Relaxed crystal structures

Mn3Al2B3O12 (Ia-3d), relaxed in r2SCAN+U:
{"group": "Ia-3d", "cell": {"a": 10.964}, "sites": [["Mn", "24c", 0.125, 0, 0.25], ["Al", "16a", 0, 0, 0], ["B", "24d", 0.375, 0, 0.25], ["O", "96h", 0.0353, 0.0476, 0.6595]]}

Mn3Si3B2O12 (Ia-3d), relaxed in r2SCAN+U:
{"group": "Ia-3d", "cell": {"a": 11.238}, "sites": [["Mn", "24c", 0.125, 0, 0.25], ["B", "16a", 0, 0, 0], ["Si", "24d", 0.375, 0, 0.25], ["O", "96h", 0.0326, 0.0425, 0.6448]]}

Mn3Si2B3O12 (Ia-3d), relaxed in r2SCAN+U:
{"group": "Ia-3d", "cell": {"a": 10.906}, "sites": [["Mn", "24c", 0.125, 0, 0.25], ["Si", "16a", 0, 0, 0], ["B", "24d", 0.375, 0, 0.25], ["O", "96h", 0.0369, 0.0437, 0.6533]]}

Be3Mn3S2O12 (Ia-3d), relaxed in r2SCAN+U:
{"group": "Ia-3d", "cell": {"a": 11.112}, "sites": [["Mn", "24c", 0.125, 0, 0.25], ["S", "16a", 0, 0, 0], ["Be", "24d", 0.375, 0, 0.25], ["O", "96h", 0.0303, 0.0409, 0.6422]]}
